Relaxed structures from a DFT study of interstitial H in amorphous In-Ga oxide (In:Ga = 1:1)

They can include metastable forms and reference structures, such as a clean host or a free molecule. Learned potentials proposed many of the starting structures, and made any amorphous part.

A periodic cell (Ga36HIn36O108, charge -1), relaxed in r2SCAN:
181
Lattice="13.1988 0 0 0 13.1988 0 0 0 13.1988" pbc="T T T"
H 5.169 7.848 0.044
O 6.269 3.481 0.066
Ga 7.432 12.233 0.086
In 12.347 9.641 0.196
In 4.928 9.812 0.18
O 0.568 3.715 0.412
In 7.002 7.446 0.437
Ga 10.485 12.934 0.391
Ga 6.013 1.637 0.5
Ga 5.018 4.7 0.582
O 2.905 9.023 0.573
O 2.132 6.073 0.743
O 9.031 6.906 0.669
O 11.812 11.702 0.837
O 1.536 11.888 1.02
O 12.921 1.127 1.291
In 8.926 2.876 1.289
O 10.953 3.467 1.301
In 12.403 4.983 1.255
O 6.749 9.309 1.371
O 9.791 0.914 1.625
O 4.073 11.057 1.573
O 4.767 0.924 1.718
O 5.925 5.94 1.65
Ga 13.179 12.552 1.724
O 0.523 9.397 1.808
Ga 2.321 10.285 1.832
O 3.827 3.996 1.866
O 12.014 6.861 1.917
Ga 10.231 7.495 1.925
O 10.743 9.255 1.903
O 7.104 12.239 1.885
O 7.21 1.982 2.123
Ga 11.931 2.295 2.33
Ga 3.996 2.286 2.633
In 2.837 5.846 2.68
In 5.215 12.193 2.822
O 8.325 4.222 2.91
Ga 13.182 8 2.901
O 12.993 3.716 3.043
In 8.361 0.28 3.146
Ga 6.972 9.342 3.145
O 2.38 1.771 3.358
Ga 5.882 6.292 3.481
O 12.978 12.284 3.508
O 1.133 6.747 3.568
O 9.821 6.867 3.605
O 4.22 7.108 3.603
Ga 6.935 3.107 3.678
O 2.429 10.15 3.709
In 10.706 10.291 3.687
O 9.993 12.251 3.78
O 11.4 1.6 3.879
Ga 1.289 3.177 3.894
O 7.059 7.628 3.863
O 5.616 10.213 4.008
O 5.146 2.548 4.061
Ga 9.341 5.154 4.078
O 8.604 9.761 4.137
O 2.519 4.497 4.291
O 12.526 9.022 4.309
Ga 11.519 13.033 4.498
O 8.059 1.915 4.625
O 6.149 4.829 4.613
O 7.043 12.534 4.554
O 4.265 12.917 4.556
In 3.996 8.993 4.707
In 0.717 10.807 4.729
O 10.545 4.25 5.103
In 2.542 0.744 5.243
In 8.762 7.843 5.228
O 0.817 2.282 5.482
In 4.28 3.789 5.528
O 11.703 11.069 5.527
In 11.934 2.681 5.62
In 1.413 6.243 5.61
O 8.496 5.826 5.719
In 7.703 10.892 5.72
Ga 5.673 13.078 5.695
O 2.587 8.019 5.875
O 1.389 12.438 5.922
O 11.55 0.547 6.181
O 0.007 4.661 6.321
Ga 7.757 1.869 6.436
Ga 6.881 5.24 6.535
O 10.311 8.36 6.519
In 12.235 9.06 6.529
O 5.967 1.41 6.641
O 3.253 2.201 6.61
O 5.512 6.765 6.631
O 2.901 5.083 6.743
O 4.906 9.563 6.661
Ga 9.714 4.354 6.771
O 7.682 8.941 6.797
O 0.943 10.089 6.784
O 8.05 3.605 6.874
O 6.344 11.874 7.028
O 0.209 7.369 7.073
O 5.446 4.24 7.196
O 9.116 11.339 7.245
In 1.561 3.386 7.283
O 10.955 3.05 7.439
Ga 6.043 8.323 7.441
In 11.096 12.122 7.35
O 3.729 12.606 7.353
Ga 2.064 8.755 7.533
Ga 1.933 11.695 7.541
O 8.72 0.891 7.646
Ga 4.11 6.093 7.718
Ga 4.741 11.046 7.807
In 12.328 5.758 7.951
O 10.257 5.553 8.062
In 4.537 1.251 8.241
In 9.441 9.352 8.198
O 11.548 10.209 8.285
O 7.283 5.566 8.43
O 3.037 10.302 8.374
Ga 10.169 1.767 8.46
O 2.988 7.406 8.467
In 7.716 12.401 8.723
O 0.96 4.82 8.828
O 11.265 0.349 8.954
O 1.033 2.151 8.979
O 0.898 12.172 9.014
Ga 5.852 4.26 9.052
Ga 8.835 6.144 9.128
O 4.386 3.043 9.237
O 6.07 8.152 9.25
O 1.114 8.984 9.445
O 4.62 5.614 9.457
O 5.532 11.217 9.48
O 6.265 0.592 9.602
O 9.391 7.809 9.618
In 1.464 6.788 9.748
O 8.387 10.501 9.707
Ga 1.494 0.558 9.825
O 12.48 6.783 9.831
O 3.338 0.623 9.941
In 12.872 10.498 9.924
O 9.527 2.571 9.978
Ga 0.723 3.625 10.222
O 8.845 13.064 10.43
O 6.749 3.471 10.477
In 2.866 9.673 10.475
In 6.62 9.717 10.53
Ga 10.681 13.128 10.648
In 7.761 1.624 10.813
O 8.942 5.457 10.887
In 4.926 7.063 10.856
O 11.196 11.378 10.856
O 12.315 3.125 10.988
In 4.875 12.653 10.995
In 3.924 2.649 11.171
In 10.431 3.902 11.335
O 2.775 7.526 11.288
O 4.752 9.148 11.327
O 0.978 5.385 11.388
O 1.868 2.901 11.532
In 9.5 10.326 11.537
O 0.894 0.265 11.593
Ga 12.634 6.486 11.632
O 3.182 11.421 11.606
In 9.581 7.273 11.809
Ga 7.363 4.478 11.882
O 0.552 10.456 11.862
O 7.945 8.754 11.959
O 6.391 6.041 12.085
O 10.897 8.861 12.084
O 11.132 0.819 12.206
O 4.843 1.187 12.231
O 3.835 4.535 12.331
O 6.178 11.335 12.258
Ga 1.577 11.91 12.355
In 13.117 1.905 12.533
O 8.784 3.423 12.52
O 11.268 5.616 12.453
Ga 1.997 4.534 12.742
O 0.187 7.792 12.668
O 7.436 0.833 12.783
Ga 1.992 7.671 12.995
O 9.176 11.71 13.056

A periodic cell (Ga36HIn36O108, charge -1), relaxed in HSE06:
181
Lattice="13.1988 0 0 0 13.1988 0 0 0 13.1988" pbc="T T T"
H 5.171 7.829 0.042
O 6.24 3.479 0.053
Ga 7.404 12.243 0.076
In 12.332 9.635 0.194
In 4.929 9.794 0.193
O 0.548 3.709 0.398
In 6.996 7.439 0.442
Ga 10.458 12.922 0.39
Ga 5.997 1.64 0.496
Ga 4.997 4.685 0.608
O 2.914 9.001 0.588
O 2.136 6.071 0.749
O 9.023 6.926 0.662
O 11.774 11.691 0.851
O 1.507 11.87 0.993
In 12.384 4.974 1.233
O 12.929 1.115 1.273
In 8.946 2.864 1.322
O 10.968 3.447 1.344
O 6.738 9.291 1.38
O 4.042 11.076 1.524
O 9.734 0.885 1.612
O 4.747 0.954 1.723
O 5.927 5.93 1.653
Ga 13.159 12.537 1.705
O 0.509 9.381 1.791
Ga 2.303 10.277 1.81
O 3.814 4.007 1.897
O 12.008 6.836 1.931
Ga 10.229 7.481 1.927
O 10.744 9.235 1.919
O 7.054 12.263 1.874
O 7.202 1.997 2.118
Ga 12.011 2.308 2.34
Ga 3.992 2.302 2.663
In 2.82 5.857 2.69
In 5.164 12.189 2.791
O 8.35 4.197 2.943
Ga 13.171 7.998 2.898
O 13.048 3.723 3.032
In 8.332 0.259 3.139
Ga 6.949 9.346 3.158
O 2.392 1.792 3.427
Ga 5.878 6.295 3.485
O 12.965 12.264 3.488
O 1.136 6.768 3.583
O 9.802 6.854 3.601
O 4.215 7.105 3.598
Ga 6.938 3.102 3.683
O 2.414 10.152 3.688
In 10.694 10.291 3.673
O 9.986 12.242 3.752
O 11.444 1.583 3.862
O 7.04 7.64 3.883
O 5.549 10.213 3.936
Ga 1.3 3.2 3.957
O 5.145 2.584 4.077
Ga 9.358 5.143 4.102
O 8.591 9.758 4.145
O 2.53 4.524 4.318
O 12.52 9.038 4.295
Ga 11.509 13.011 4.475
O 8.03 1.881 4.623
O 6.161 4.844 4.622
O 7.085 12.486 4.582
O 4.307 12.934 4.55
In 3.978 8.997 4.689
In 0.717 10.818 4.707
O 10.571 4.234 5.114
In 8.761 7.841 5.224
In 2.595 0.747 5.277
O 0.795 2.322 5.534
O 11.686 11.075 5.509
In 11.911 2.622 5.633
In 4.294 3.81 5.553
In 1.435 6.258 5.616
O 8.519 5.833 5.73
Ga 5.712 13.045 5.698
In 7.759 10.889 5.753
O 2.599 8.021 5.875
O 1.419 12.442 5.891
O 11.532 0.523 6.158
O 0.047 4.74 6.343
Ga 7.756 1.875 6.438
Ga 6.904 5.236 6.544
O 10.307 8.386 6.505
In 12.223 9.082 6.498
O 3.254 2.223 6.624
O 4.937 9.573 6.625
O 5.98 1.375 6.652
O 5.527 6.754 6.666
O 0.927 10.104 6.749
O 8.086 3.606 6.847
Ga 9.749 4.353 6.781
O 2.929 5.088 6.765
O 7.699 8.943 6.801
O 0.233 7.432 7.082
O 6.372 11.853 7.055
O 5.491 4.209 7.202
In 1.558 3.418 7.296
O 9.145 11.346 7.265
O 3.74 12.612 7.335
O 10.957 3.025 7.444
Ga 6.051 8.333 7.43
In 11.118 12.119 7.35
Ga 2.006 8.738 7.517
Ga 1.929 11.69 7.516
O 8.714 0.908 7.658
Ga 4.112 6.118 7.741
Ga 4.736 11.042 7.783
In 12.368 5.812 7.958
O 10.306 5.555 8.06
In 4.551 1.25 8.242
In 9.454 9.358 8.202
O 11.566 10.212 8.268
O 3.022 10.289 8.303
O 7.323 5.557 8.431
Ga 10.162 1.767 8.486
O 2.966 7.412 8.468
In 7.747 12.414 8.713
O 11.255 0.342 8.95
O 0.962 4.832 8.851
O 1.031 2.168 8.978
O 0.899 12.181 8.987
Ga 5.878 4.264 9.059
Ga 8.876 6.14 9.123
O 6.041 8.177 9.242
O 4.445 3.022 9.272
O 4.647 5.619 9.46
O 1.141 9.012 9.466
O 5.416 11.175 9.502
O 6.264 0.546 9.601
O 9.398 7.817 9.602
O 8.357 10.507 9.697
Ga 1.491 0.565 9.805
In 1.481 6.801 9.78
O 12.512 6.806 9.841
O 3.333 0.631 9.92
In 12.877 10.499 9.916
O 9.532 2.555 10.017
Ga 0.708 3.629 10.229
In 2.946 9.673 10.394
O 8.845 13.073 10.416
O 6.806 3.478 10.471
In 6.599 9.733 10.521
Ga 10.676 13.109 10.643
In 7.738 1.605 10.795
O 11.155 11.349 10.8
O 8.989 5.471 10.881
In 4.953 7.061 10.861
O 12.305 3.13 11.006
In 4.841 12.644 10.99
In 3.899 2.636 11.178
O 2.802 7.518 11.287
O 4.761 9.131 11.346
In 10.423 3.905 11.355
O 0.979 5.391 11.399
O 1.858 2.905 11.527
In 9.48 10.32 11.531
O 3.131 11.406 11.55
O 0.898 0.271 11.573
Ga 12.638 6.491 11.639
In 9.553 7.288 11.806
Ga 7.358 4.464 11.908
O 7.934 8.765 11.938
O 0.456 10.492 11.873
O 6.423 6.051 12.069
O 10.864 8.859 12.107
O 11.141 0.779 12.204
O 4.824 1.174 12.222
O 6.149 11.339 12.257
Ga 1.546 11.894 12.328
O 3.821 4.504 12.357
In 13.115 1.891 12.521
O 11.292 5.605 12.466
O 8.801 3.488 12.583
Ga 1.985 4.531 12.75
O 0.198 7.798 12.659
O 7.409 0.84 12.763
Ga 2.003 7.665 12.986
O 9.143 11.712 13.032

A periodic cell (Ga36HIn36O108, charge -1), relaxed in r2SCAN:
181
Lattice="13.1988 0 0 0 13.1988 0 0 0 13.1988" pbc="T T T"
O 6.296 3.487 0.083
In 12.324 9.67 0.122
Ga 7.462 12.245 0.099
In 6.998 7.539 0.292
In 4.861 10.033 0.281
O 0.618 3.815 0.399
Ga 10.49 12.962 0.358
Ga 6.022 1.646 0.507
Ga 5.065 4.765 0.526
O 9.014 6.888 0.635
O 2.974 9.058 0.623
O 2.287 6.183 0.654
O 11.814 11.733 0.8
O 1.522 11.908 0.982
O 12.957 1.171 1.258
In 8.93 2.861 1.273
O 10.959 3.488 1.256
In 12.402 5.014 1.267
O 6.569 9.245 1.393
O 9.782 0.922 1.596
O 5.793 6.139 1.562
O 4.773 0.949 1.723
O 0.472 9.388 1.681
Ga 13.173 12.586 1.689
O 3.839 4.044 1.785
O 12 6.919 1.826
Ga 2.246 10.309 1.808
O 4.021 11.146 1.75
Ga 10.2 7.501 1.897
O 10.626 9.28 1.855
O 7.112 12.212 1.897
O 7.22 1.955 2.126
Ga 11.927 2.31 2.29
Ga 3.993 2.347 2.585
In 2.888 5.972 2.637
Ga 13.169 8.044 2.847
O 8.308 4.219 2.869
In 5.258 12.277 2.912
O 12.969 3.74 3.02
Ga 6.973 9.293 3.142
In 8.35 0.264 3.185
O 2.377 1.83 3.31
Ga 5.843 6.361 3.448
O 1.095 6.748 3.481
O 13.014 12.362 3.479
O 9.865 6.831 3.583
O 4.219 7.225 3.634
O 2.216 10.011 3.603
Ga 6.923 3.115 3.656
In 10.611 10.281 3.664
O 10.011 12.267 3.658
O 11.387 1.607 3.829
Ga 1.295 3.242 3.841
O 7.133 7.581 3.816
O 5.137 2.577 4.026
Ga 9.337 5.132 4.042
O 5.714 10.202 4.109
O 2.53 4.561 4.223
O 12.451 9.043 4.235
O 8.554 9.746 4.202
Ga 11.507 13.031 4.442
O 8.038 1.927 4.626
O 6.127 4.868 4.561
O 6.999 12.508 4.625
O 4.267 13.005 4.606
In 0.692 10.86 4.703
In 3.885 9.206 4.822
O 10.542 4.225 5.066
In 2.499 0.785 5.193
In 8.812 7.803 5.215
O 0.818 2.332 5.431
In 4.286 3.795 5.511
In 1.415 6.217 5.528
O 11.652 11.1 5.457
In 11.929 2.667 5.571
O 8.506 5.781 5.692
H 3.301 10.685 5.738
In 7.302 10.638 5.794
Ga 5.661 13.095 5.776
O 2.616 7.912 5.875
O 1.312 12.518 5.913
O 11.481 0.556 6.126
O 0.019 4.698 6.285
Ga 7.772 1.883 6.443
Ga 6.889 5.231 6.517
O 10.349 8.27 6.53
In 12.196 9.075 6.453
O 3.248 2.191 6.594
O 5.994 1.424 6.698
Ga 9.748 4.362 6.748
O 2.917 5.039 6.71
O 5.511 6.72 6.688
O 0.846 10.086 6.713
O 5.295 9.562 6.777
O 8.102 3.596 6.929
O 7.768 8.715 6.902
O 0.234 7.405 7.042
O 5.519 4.149 7.152
O 9.022 11.252 7.182
O 6.299 11.922 7.195
In 1.556 3.389 7.256
In 10.985 12.115 7.264
O 11.019 3.071 7.419
Ga 1.927 8.683 7.436
Ga 1.967 11.655 7.415
O 3.744 12.585 7.435
O 8.778 0.889 7.619
Ga 6.138 8.166 7.621
Ga 4.045 6.111 7.694
Ga 4.718 10.972 7.849
In 12.358 5.784 7.927
O 10.285 5.549 8.053
In 4.522 1.207 8.248
In 9.441 9.324 8.187
O 2.99 10.197 8.166
O 11.497 10.232 8.239
Ga 10.229 1.782 8.423
O 7.282 5.61 8.425
O 2.954 7.41 8.443
In 7.85 12.396 8.671
O 0.977 4.826 8.803
O 11.297 0.334 8.895
O 1.079 2.147 8.976
Ga 5.87 4.228 9.001
O 1.01 12.108 8.993
Ga 8.864 6.125 9.121
O 4.437 2.987 9.237
O 4.591 5.547 9.399
O 5.939 8.112 9.435
O 1.098 9.016 9.395
O 6.273 0.392 9.639
O 9.387 7.798 9.624
O 8.251 10.48 9.704
O 5.013 10.816 9.743
Ga 1.512 0.526 9.782
O 12.498 6.78 9.814
In 1.471 6.867 9.75
In 12.862 10.511 9.856
O 3.349 0.603 9.992
O 9.575 2.536 9.966
Ga 0.78 3.64 10.196
In 2.933 9.796 10.259
O 6.784 3.443 10.443
O 8.902 13.052 10.413
Ga 10.74 13.171 10.614
In 6.593 9.631 10.711
In 7.778 1.581 10.791
O 11.209 11.407 10.809
O 8.965 5.436 10.882
In 4.896 6.886 10.894
O 12.377 3.165 10.989
In 4.852 12.632 11.027
In 3.943 2.651 11.17
O 2.908 7.79 11.205
In 10.465 3.88 11.325
O 1.088 5.463 11.35
O 1.903 2.946 11.546
In 9.53 10.357 11.471
O 0.939 0.27 11.568
Ga 12.683 6.486 11.615
O 3.238 11.28 11.749
In 9.664 7.26 11.802
O 0.52 10.489 11.805
Ga 7.412 4.44 11.864
O 8.119 8.798 11.994
O 10.962 8.88 11.975
O 6.412 5.968 12.129
O 11.175 0.849 12.18
O 4.851 1.193 12.24
O 3.898 4.622 12.237
O 5.407 8.516 12.159
O 6.174 11.342 12.275
Ga 1.569 11.889 12.326
O 11.3 5.629 12.414
In 13.194 1.944 12.518
O 8.812 3.368 12.49
O 0.262 7.828 12.57
Ga 2.062 4.611 12.735
O 7.433 0.827 12.771
Ga 2.053 7.788 12.928
O 9.19 11.723 13.02

A periodic cell (Ga36HIn36O108, charge -1), relaxed in HSE06:
181
Lattice="13.1988 0 0 0 13.1988 0 0 0 13.1988" pbc="T T T"
O 6.267 3.483 0.07
In 12.339 9.67 0.114
Ga 7.445 12.26 0.076
In 7.007 7.519 0.29
In 4.897 10.008 0.312
O 0.596 3.821 0.377
Ga 10.473 12.945 0.35
Ga 6.007 1.651 0.5
Ga 5.042 4.751 0.547
O 9.021 6.905 0.639
O 2.985 9.075 0.598
O 2.303 6.187 0.659
O 11.8 11.724 0.793
O 1.508 11.898 0.957
O 12.969 1.161 1.235
In 12.382 5.009 1.244
In 8.953 2.845 1.304
O 10.978 3.463 1.288
O 6.58 9.211 1.405
O 9.729 0.885 1.578
O 5.817 6.116 1.557
O 4.757 0.982 1.731
O 0.478 9.372 1.667
O 4.028 11.152 1.729
Ga 13.162 12.573 1.672
O 3.835 4.06 1.825
O 12.003 6.899 1.842
Ga 2.248 10.312 1.786
Ga 10.206 7.492 1.911
O 10.636 9.264 1.896
O 7.071 12.236 1.869
O 7.215 1.965 2.118
Ga 12.009 2.327 2.298
Ga 3.984 2.365 2.616
In 2.875 5.975 2.649
Ga 13.166 8.046 2.848
O 8.337 4.185 2.906
In 5.231 12.299 2.894
O 13.017 3.758 3.002
In 8.324 0.24 3.171
Ga 6.965 9.264 3.158
O 2.376 1.859 3.365
Ga 5.846 6.346 3.445
O 1.11 6.775 3.499
O 12.995 12.33 3.457
O 9.862 6.813 3.59
O 4.225 7.212 3.615
O 2.224 10.034 3.582
O 9.991 12.254 3.644
Ga 6.929 3.101 3.663
In 10.595 10.275 3.677
O 11.438 1.585 3.804
O 7.138 7.56 3.825
Ga 1.296 3.272 3.901
O 5.135 2.603 4.044
Ga 9.356 5.117 4.067
O 5.703 10.171 4.108
O 12.471 9.059 4.234
O 8.541 9.732 4.214
O 2.537 4.585 4.254
Ga 11.493 13.005 4.414
O 8.013 1.885 4.627
O 6.14 4.87 4.576
O 6.98 12.475 4.606
O 4.274 13.023 4.596
In 0.702 10.864 4.686
In 3.874 9.217 4.811
O 10.563 4.199 5.082
In 2.518 0.801 5.216
In 8.817 7.793 5.218
O 11.631 11.098 5.444
O 0.787 2.362 5.473
In 4.301 3.811 5.536
In 1.436 6.242 5.538
In 11.895 2.597 5.586
O 8.53 5.779 5.708
H 3.315 10.69 5.728
In 7.282 10.619 5.793
Ga 5.667 13.085 5.766
O 2.633 7.923 5.88
O 1.334 12.523 5.884
O 11.441 0.526 6.098
O 0.056 4.767 6.303
Ga 7.763 1.879 6.445
In 12.199 9.096 6.436
Ga 6.909 5.223 6.529
O 10.352 8.299 6.512
O 3.238 2.214 6.604
O 5.99 1.405 6.7
O 2.939 5.044 6.731
O 5.524 6.71 6.723
O 0.852 10.104 6.692
Ga 9.773 4.353 6.761
O 5.313 9.568 6.786
O 8.124 3.59 6.903
O 7.776 8.712 6.898
O 0.242 7.453 7.045
O 5.548 4.134 7.166
O 9.011 11.247 7.194
O 6.301 11.917 7.185
In 1.546 3.424 7.262
In 10.961 12.106 7.252
O 11.006 3.033 7.424
Ga 1.922 8.695 7.431
Ga 1.965 11.662 7.4
O 3.746 12.593 7.431
O 8.75 0.891 7.636
Ga 6.149 8.171 7.623
Ga 4.052 6.12 7.716
Ga 4.716 10.977 7.843
In 12.386 5.832 7.929
O 10.324 5.542 8.054
In 4.523 1.217 8.246
In 9.446 9.326 8.179
O 2.987 10.207 8.153
O 11.505 10.241 8.217
Ga 10.201 1.77 8.447
O 7.319 5.597 8.428
O 2.941 7.412 8.444
In 7.838 12.381 8.668
O 0.969 4.837 8.82
O 11.264 0.313 8.885
O 1.067 2.162 8.965
Ga 5.891 4.233 9.015
O 0.999 12.129 8.966
Ga 8.899 6.128 9.118
O 4.487 2.971 9.274
O 4.614 5.554 9.412
O 5.95 8.127 9.436
O 1.111 9.042 9.404
O 6.256 0.37 9.637
O 9.413 7.804 9.609
O 8.246 10.473 9.711
O 5.005 10.812 9.739
Ga 1.504 0.54 9.763
O 12.526 6.804 9.819
In 1.481 6.889 9.767
In 12.864 10.531 9.831
O 3.338 0.615 9.973
O 9.57 2.518 10
Ga 0.757 3.641 10.192
In 2.947 9.799 10.237
O 6.834 3.449 10.44
O 8.881 13.055 10.392
Ga 10.714 13.142 10.606
In 6.591 9.641 10.715
In 7.747 1.563 10.762
O 11.174 11.375 10.764
O 8.998 5.448 10.876
In 4.929 6.908 10.883
O 12.359 3.177 11.002
In 4.826 12.629 11.019
In 3.909 2.633 11.178
O 2.934 7.8 11.198
In 10.448 3.886 11.334
O 1.096 5.483 11.353
O 0.933 0.284 11.547
O 1.88 2.948 11.533
In 9.526 10.331 11.476
Ga 12.693 6.498 11.617
O 3.192 11.301 11.688
In 9.661 7.256 11.809
O 0.464 10.524 11.793
Ga 7.401 4.427 11.892
O 8.116 8.782 11.98
O 10.944 8.869 12.024
O 6.422 5.972 12.114
O 11.174 0.808 12.168
O 4.825 1.177 12.236
O 5.424 8.518 12.163
O 3.877 4.573 12.268
O 6.149 11.339 12.276
Ga 1.545 11.896 12.3
O 11.318 5.634 12.414
In 13.181 1.938 12.501
O 8.83 3.441 12.555
O 0.286 7.84 12.556
O 7.405 0.837 12.742
Ga 2.047 4.614 12.733
Ga 2.074 7.784 12.924
O 9.165 11.722 12.99

A periodic cell (Ga36HIn36O108, charge -1), relaxed in r2SCAN:
181
Lattice="13.1988 0 0 0 13.1988 0 0 0 13.1988" pbc="T T T"
Ga 7.411 12.3 0.11
In 4.804 10.072 0.21
In 7.032 7.608 0.295
Ga 5.135 4.947 0.444
In 12.234 9.625 0.365
Ga 10.464 12.995 0.384
H 3.026 0.728 0.488
O 0.816 3.747 0.455
Ga 6.128 1.853 0.579
O 9.043 6.919 0.652
O 1.849 6.239 0.804
O 3.031 8.953 0.777
O 11.765 11.707 0.806
O 1.41 11.679 0.96
O 11.046 3.501 1.234
In 12.57 5.004 1.207
O 12.919 1.116 1.256
O 4.55 1.298 1.26
In 9.025 2.941 1.303
O 6.574 9.293 1.451
O 9.684 0.927 1.629
O 5.989 6.134 1.601
O 3.84 4.227 1.688
O 4.003 11.23 1.695
Ga 13.17 12.537 1.665
O 0.519 9.326 1.845
O 12.023 6.871 1.852
Ga 10.227 7.461 1.926
O 10.679 9.251 1.934
Ga 2.31 10.258 1.909
O 7.028 12.383 1.903
O 7.218 2.068 2.098
Ga 11.988 2.319 2.296
Ga 3.946 2.513 2.465
In 2.826 5.942 2.628
O 8.353 4.233 2.883
Ga 13.159 7.938 2.932
O 13.002 3.754 3.02
In 5.32 11.963 3.046
In 8.328 0.294 3.234
O 2.383 1.853 3.206
Ga 6.976 9.214 3.198
Ga 5.901 6.26 3.464
O 12.965 12.272 3.452
O 1.096 6.696 3.603
O 9.865 6.867 3.62
O 4.248 7.076 3.637
Ga 6.917 3.159 3.678
In 10.649 10.266 3.739
O 11.412 1.592 3.823
Ga 1.317 3.237 3.846
O 2.459 10.048 3.764
O 9.963 12.252 3.78
O 5.093 2.614 3.914
Ga 9.399 5.141 4.043
O 7.081 7.551 3.958
O 5.651 10.097 4.13
O 2.579 4.52 4.237
O 8.585 9.703 4.184
O 12.463 8.987 4.293
O 4.323 12.995 4.513
Ga 11.52 13.02 4.46
O 6.169 4.793 4.625
In 0.696 10.769 4.633
O 7.975 1.945 4.663
O 6.99 12.448 4.662
In 4.052 8.866 4.856
In 2.557 0.784 5.064
O 10.585 4.199 5.056
In 8.773 7.762 5.308
O 0.861 2.276 5.397
In 4.334 3.752 5.546
O 11.721 11.083 5.487
In 11.974 2.654 5.585
In 1.434 6.163 5.605
O 8.534 5.717 5.655
In 7.701 10.799 5.808
O 1.492 12.414 5.76
O 2.589 7.912 5.917
Ga 5.564 12.914 5.886
O 11.605 0.545 6.142
O 0.052 4.61 6.332
Ga 7.688 1.918 6.501
O 10.319 8.349 6.534
In 12.233 9.022 6.499
O 3.265 2.131 6.569
Ga 6.918 5.221 6.636
O 5.441 6.657 6.614
O 0.925 10.04 6.64
O 5.952 1.32 6.696
Ga 9.761 4.361 6.727
O 2.952 4.987 6.739
O 5.011 9.333 6.808
O 7.723 8.886 6.891
O 8.094 3.633 7.024
O 0.217 7.335 7.036
O 9.217 11.348 7.24
O 6.409 11.712 7.211
O 3.949 12.446 7.184
In 1.586 3.347 7.272
O 5.546 4.083 7.284
O 11.001 3.054 7.404
Ga 1.896 11.627 7.368
In 11.259 12.124 7.36
Ga 1.956 8.687 7.519
Ga 6.217 8.02 7.637
O 8.735 0.946 7.657
Ga 4.048 6.11 7.726
Ga 4.769 10.818 7.887
O 10.341 5.563 8.002
In 12.4 5.728 7.984
O 7.465 6.277 8.118
In 4.426 1.067 8.225
In 9.479 9.375 8.227
O 11.557 10.183 8.254
O 2.928 10.314 8.265
Ga 10.216 1.795 8.441
O 2.953 7.382 8.475
O 0.622 12.166 8.624
In 7.897 12.388 8.686
O 1.03 4.858 8.848
O 11.304 0.379 8.949
O 0.966 2.193 8.939
Ga 5.472 3.935 9.148
Ga 8.987 6.246 9.075
O 1.041 8.967 9.299
O 4.162 2.717 9.404
O 4.588 5.514 9.417
O 5.815 8.098 9.44
O 6.291 0.405 9.557
Ga 1.184 0.469 9.579
O 3.046 0.249 9.742
O 9.559 7.872 9.677
O 8.272 10.473 9.717
O 5.094 10.817 9.737
O 12.474 6.785 9.844
In 1.464 6.886 9.798
In 12.858 10.509 9.88
O 9.628 2.556 10.006
Ga 0.823 3.662 10.227
O 6.865 3.506 10.273
In 2.746 9.906 10.41
O 8.907 13.067 10.44
Ga 10.766 0 10.678
In 7.79 1.62 10.706
In 6.598 9.554 10.686
O 9.04 5.446 10.806
O 11.212 11.409 10.832
In 4.792 6.86 10.984
In 5.005 12.553 11.008
O 12.492 3.164 11.135
O 0.588 0.212 11.31
In 3.712 1.795 11.32
O 2.828 7.894 11.264
In 10.55 3.828 11.414
O 1.05 5.558 11.432
O 2.095 3.116 11.5
In 9.514 10.395 11.522
O 0.998 10.676 11.461
Ga 7.458 4.504 11.732
Ga 12.667 6.605 11.655
In 9.689 7.269 11.816
O 3.47 11.28 11.924
O 8.137 8.792 11.985
O 6.513 6.026 12.11
O 10.941 8.935 12.102
O 11.057 0.902 12.236
O 5.422 8.502 12.2
O 6.274 11.277 12.266
Ga 1.782 12.162 12.341
O 3.871 5.37 12.363
O 8.789 3.409 12.501
O 11.342 5.656 12.464
O 0.225 8.043 12.531
O 7.12 0.827 12.616
In 0.332 1.908 12.581
Ga 2.143 4.721 12.731
O 2.368 0.722 12.957
Ga 1.998 7.823 13.001
O 6.176 3.554 13.058
O 9.138 11.772 13.07
